Relaxed crystal structures

Cd2CoTeO6 (P21/c), relaxed in r2SCAN+U:
{"group": "P2_1/c", "cell": {"a": 5.398, "b": 5.507, "c": 9.467, "beta": 124.5}, "sites": [["Cd", "4e", 0.2341, 0.0462, 0.7475], ["Co", "2a", 0, 0, 0], ["Te", "2d", 0.5, 0, 0.5], ["O", "4e", 0.1572, 0.1921, 0.4468], ["O", "4e", 0.2535, 0.7122, 0.4381], ["O", "4e", 0.3724, 0.0446, 0.2639]]}
